Relaxed structures: I41/amd Sn(100) on I4/mmm NbGa3(101)

6 cells of Sn(100) on 6 of NbGa3(101), with [001] along [10-1]; the film is strained by −0.8% and −2.9% in the plane and +1.6% along its normal. The learned potential PET-MAD placed the film on the substrate, for up to three pairs of terminations. DFT then relaxed up to 6 Å on each side of the interface, with the rest of the substrate held and the rest of the film rigid, and the same atoms of each slab alone.

The interface (Ga72Nb24Sn48), relaxed in r2SCAN+rVV10:
144
Lattice="0 9.476 0 -11.3368 0 0 0 0 38.4" pbc="T T F"
Ga -9.443 3.712 7.273
Ga -5.664 3.712 7.273
Ga -1.885 3.712 7.273
Ga -11.332 8.45 7.273
Ga -7.553 8.45 7.273
Ga -3.774 8.45 7.273
Ga -11.335 2.054 7.923
Ga -7.556 2.054 7.923
Ga -3.778 2.054 7.923
Ga -9.446 6.792 7.923
Ga -5.667 6.792 7.923
Ga -1.888 6.792 7.923
Nb -9.446 0.205 8.883
Nb -5.667 0.205 8.883
Nb -1.888 0.205 8.883
Nb -11.335 4.943 8.883
Nb -7.556 4.943 8.883
Nb -3.777 4.943 8.883
Ga -9.446 2.938 9.813
Ga -5.667 2.938 9.813
Ga -1.888 2.938 9.813
Ga -7.557 7.676 9.813
Ga -3.778 7.676 9.813
Ga 0.001 7.676 9.813
Ga -11.335 0.954 10.604
Ga -7.556 0.954 10.604
Ga -3.777 0.954 10.604
Ga -9.446 5.692 10.604
Ga -5.667 5.692 10.604
Ga -1.888 5.692 10.604
Ga -7.558 3.715 11.498
Ga -3.779 3.715 11.498
Ga 0 3.715 11.498
Ga -9.448 8.453 11.498
Ga -5.669 8.453 11.498
Ga -1.89 8.453 11.498
Nb -9.447 1.724 12.368
Nb -5.668 1.724 12.368
Nb -1.89 1.724 12.368
Nb -7.558 6.462 12.368
Nb -3.779 6.462 12.368
Nb 0 6.462 12.368
Ga -9.447 4.47 13.234
Ga -5.668 4.47 13.234
Ga -1.89 4.47 13.234
Ga -7.558 9.208 13.234
Ga -3.779 9.208 13.234
Ga 0 9.208 13.234
Ga -7.558 2.478 14.1
Ga -3.779 2.478 14.1
Ga 0 2.478 14.1
Ga -9.447 7.216 14.1
Ga -5.668 7.216 14.1
Ga -1.89 7.216 14.1
Ga -9.456 0.491 14.98
Ga -5.66 0.491 14.98
Ga -1.889 0.487 14.987
Ga -7.558 5.232 14.962
Ga -3.769 5.228 14.976
Ga -0.01 5.228 14.976
Nb -9.469 3.236 15.822
Nb -5.647 3.236 15.822
Nb -1.889 3.215 15.842
Nb -7.558 7.988 15.81
Nb -3.767 7.974 15.845
Nb -0.012 7.974 15.845
Ga -7.558 1.242 16.691
Ga -3.776 1.239 16.731
Ga -0.003 1.239 16.731
Ga -9.458 5.99 16.677
Ga -5.658 5.99 16.677
Ga -1.889 5.992 16.728
Ga -7.558 3.968 17.509
Ga -3.754 3.99 17.58
Ga -0.025 3.99 17.58
Ga -9.463 8.732 17.593
Ga -5.652 8.732 17.593
Ga -1.889 8.762 17.625
Ga -7.558 6.692 18.38
Ga -9.442 1.922 18.488
Ga -5.674 1.922 18.488
Ga -1.889 1.911 18.542
Ga -11.312 6.66 18.488
Ga -3.803 6.66 18.487
Nb -9.415 4.738 19.219
Nb -5.7 4.738 19.219
Nb -7.558 9.448 19.246
Nb -1.889 4.674 19.371
Nb -11.321 9.44 19.418
Nb -3.794 9.44 19.418
Ga -7.558 2.778 19.933
Ga -11.285 2.769 20.03
Ga -3.83 2.769 20.03
Ga -9.378 7.441 20.017
Ga -5.737 7.44 20.017
Ga -1.889 7.425 19.978
Sn -7.557 5.17 21.525
Sn -1.889 0.125 21.849
Sn -10.463 4.688 21.974
Sn -4.651 4.688 21.974
Sn -7.557 8.256 22.049
Sn -10.395 1.38 22.186
Sn -4.719 1.379 22.186
Sn -1.889 3.094 22.239
Sn -7.557 1.705 22.298
Sn -1.889 6.052 22.282
Sn -10.741 7.861 22.282
Sn -4.373 7.86 22.282
Sn -7.557 6.172 25.034
Sn -7.558 9.394 25.037
Sn -10.587 1.318 25.149
Sn -4.527 1.318 25.148
Sn -7.556 3.067 25.12
Sn -10.328 4.458 25.055
Sn -4.785 4.458 25.055
Sn -1.889 9.367 25.08
Sn -1.889 3.198 25.196
Sn -1.889 6.287 25.199
Sn -10.335 7.632 25.188
Sn -4.779 7.632 25.188
Sn -10.39 1.618 28.135
Sn -4.722 1.618 28.135
Sn -7.556 2.815 28.136
Sn -1.888 2.815 28.136
Sn -10.39 4.776 28.135
Sn -4.722 4.776 28.135
Sn -7.556 5.974 28.136
Sn -1.888 5.974 28.136
Sn -10.39 7.935 28.135
Sn -4.722 7.935 28.135
Sn -7.556 9.133 28.136
Sn -1.888 9.133 28.136
Sn -7.558 0.013 31.106
Sn -1.89 0.013 31.106
Sn -10.392 1.274 31.11
Sn -4.723 1.274 31.11
Sn -7.558 3.172 31.106
Sn -1.89 3.172 31.106
Sn -10.392 4.432 31.11
Sn -4.723 4.432 31.11
Sn -7.558 6.331 31.106
Sn -1.89 6.331 31.106
Sn -10.392 7.591 31.11
Sn -4.723 7.591 31.11

The strained slab of I41/amd Sn(100) alone (Sn48), relaxed in r2SCAN+rVV10:
48
Lattice="0 9.476 0 -11.3368 0 0 0 0 22.4" pbc="T T F"
Sn -10.39 1.345 6.778
Sn -4.721 1.345 6.778
Sn -7.556 3.058 6.777
Sn -1.887 3.058 6.777
Sn -10.39 4.504 6.778
Sn -4.721 4.504 6.778
Sn -7.556 6.216 6.777
Sn -1.887 6.216 6.777
Sn -10.39 7.662 6.778
Sn -4.721 7.662 6.778
Sn -7.556 9.375 6.777
Sn -1.887 9.375 6.777
Sn -10.389 1.437 9.683
Sn -4.721 1.437 9.683
Sn -7.554 2.966 9.682
Sn -1.886 2.966 9.682
Sn -10.389 4.595 9.683
Sn -4.721 4.595 9.683
Sn -7.554 6.125 9.682
Sn -1.886 6.125 9.682
Sn -10.389 7.754 9.683
Sn -4.721 7.754 9.683
Sn -7.554 9.284 9.682
Sn -1.886 9.284 9.682
Sn -10.386 1.603 12.686
Sn -4.718 1.603 12.686
Sn -7.552 2.8 12.687
Sn -1.884 2.8 12.687
Sn -10.386 4.761 12.686
Sn -4.718 4.761 12.686
Sn -7.552 5.959 12.687
Sn -1.884 5.959 12.687
Sn -10.386 7.92 12.686
Sn -4.718 7.92 12.686
Sn -7.552 9.118 12.687
Sn -1.884 9.118 12.687
Sn -10.388 1.259 15.66
Sn -4.719 1.259 15.66
Sn -7.554 3.157 15.657
Sn -1.886 3.157 15.657
Sn -10.388 4.418 15.66
Sn -4.719 4.418 15.66
Sn -7.554 6.316 15.657
Sn -1.886 6.316 15.657
Sn -10.388 7.576 15.66
Sn -4.719 7.576 15.66
Sn -7.554 9.475 15.657
Sn -1.886 9.475 15.657

The interface (Ga72Nb24Sn48), relaxed in r2SCAN+rVV10:
144
Lattice="0 9.476 0 -11.3368 0 0 0 0 38.4" pbc="T T F"
Ga -7.557 0.602 7.066
Ga -3.778 0.602 7.066
Ga 0.001 0.602 7.066
Ga -9.447 5.34 7.066
Ga -5.668 5.34 7.066
Ga -1.889 5.34 7.066
Nb -11.335 3.519 8.004
Nb -7.556 3.519 8.004
Nb -3.778 3.519 8.004
Nb -9.446 8.257 8.004
Nb -5.667 8.257 8.004
Nb -1.888 8.257 8.004
Ga -9.445 1.581 8.564
Ga -5.666 1.581 8.564
Ga -1.887 1.581 8.564
Ga -11.334 6.319 8.564
Ga -7.555 6.319 8.564
Ga -3.776 6.319 8.564
Ga -9.444 4.323 9.659
Ga -5.666 4.323 9.659
Ga -1.887 4.323 9.659
Ga -11.334 9.061 9.659
Ga -7.555 9.061 9.659
Ga -3.776 9.061 9.659
Ga -7.558 2.233 10.486
Ga -3.779 2.233 10.486
Ga 0 2.233 10.486
Ga -9.447 6.971 10.486
Ga -5.668 6.971 10.486
Ga -1.889 6.971 10.486
Nb -9.447 0.218 11.426
Nb -5.669 0.218 11.426
Nb -1.89 0.218 11.426
Nb -7.558 4.956 11.426
Nb -3.779 4.956 11.426
Nb 0 4.956 11.426
Ga -9.447 2.963 12.25
Ga -5.668 2.963 12.25
Ga -1.89 2.963 12.25
Ga -7.558 7.701 12.25
Ga -3.779 7.701 12.25
Ga 0 7.701 12.25
Ga -7.558 0.971 13.116
Ga -3.779 0.971 13.116
Ga 0 0.971 13.116
Ga -9.447 5.708 13.116
Ga -5.668 5.708 13.116
Ga -1.89 5.708 13.116
Ga -7.558 3.716 13.982
Ga -3.779 3.716 13.982
Ga 0 3.716 13.982
Ga -9.447 8.454 13.982
Ga -5.668 8.454 13.982
Ga -1.89 8.454 13.982
Nb -9.455 1.71 14.849
Nb -5.655 1.712 14.844
Nb -3.778 6.448 14.845
Nb -7.561 6.454 14.842
Nb -1.895 1.715 14.861
Nb -11.334 6.446 14.861
Ga -5.672 4.45 15.724
Ga -1.875 4.441 15.738
Ga -9.464 4.451 15.723
Ga -11.329 9.183 15.73
Ga -7.562 9.187 15.733
Ga -3.779 9.194 15.728
Ga -7.535 2.417 16.562
Ga -3.761 2.447 16.622
Ga -0.038 2.433 16.612
Ga -9.432 7.174 16.61
Ga -5.693 7.201 16.568
Ga -1.876 7.16 16.595
Ga -3.751 5.192 17.446
Ga -9.458 0.437 17.513
Ga -5.674 0.429 17.525
Ga -1.87 0.426 17.502
Ga -7.574 5.154 17.475
Ga -0.034 5.16 17.575
Nb -9.436 3.155 18.206
Nb -3.79 7.906 18.238
Nb -5.67 3.142 18.301
Nb -11.321 7.922 18.301
Nb -1.902 3.191 18.441
Nb -7.551 7.881 18.373
Ga -5.711 5.932 19.128
Ga -7.603 1.148 19.199
Ga -11.315 1.192 19.237
Ga -3.734 1.163 19.178
Ga -9.483 5.871 19.192
Ga -1.85 6.013 19.321
Ga -3.88 4.387 20.014
Ga -7.621 3.781 20.064
Ga -1.912 8.639 20.08
Ga -11.056 3.706 20.239
Ga -9.566 8.594 20.216
Ga -5.555 8.56 20.163
Sn -5.434 2.049 21.258
Sn -7.58 6.646 21.321
Sn -1.983 3.155 21.681
Sn -7.75 0.226 22.216
Sn -10.571 1.651 22.302
Sn -10.171 5.322 22.329
Sn -5.187 5.015 22.415
Sn -2.108 6.163 22.357
Sn -2.4 0.384 22.47
Sn -11.113 8.133 22.522
Sn -4.557 7.946 22.579
Sn -8.033 3.272 22.676
Sn -7.868 0.417 25.285
Sn -4.678 1.692 25.267
Sn -10.803 1.849 25.266
Sn -2.171 3.356 25.342
Sn -10.626 4.9 25.294
Sn -7.87 6.429 25.284
Sn -1.839 6.513 25.294
Sn -5.346 8.153 25.341
Sn -1.943 0.064 25.351
Sn -7.196 3.418 25.41
Sn -4.634 5.144 25.35
Sn -10.323 8.144 25.36
Sn -7.733 0.032 28.327
Sn -2.065 0.032 28.327
Sn -10.568 1.993 28.327
Sn -4.899 1.993 28.327
Sn -7.733 3.191 28.327
Sn -2.065 3.191 28.327
Sn -10.568 5.151 28.327
Sn -4.899 5.151 28.327
Sn -7.733 6.349 28.327
Sn -2.065 6.349 28.327
Sn -10.568 8.31 28.327
Sn -4.899 8.31 28.327
Sn -7.735 0.389 31.298
Sn -2.067 0.389 31.298
Sn -10.569 1.649 31.301
Sn -4.901 1.649 31.301
Sn -7.735 3.547 31.298
Sn -2.067 3.547 31.298
Sn -10.569 4.808 31.301
Sn -4.901 4.808 31.301
Sn -7.735 6.706 31.298
Sn -2.067 6.706 31.298
Sn -10.569 7.966 31.301
Sn -4.901 7.966 31.301
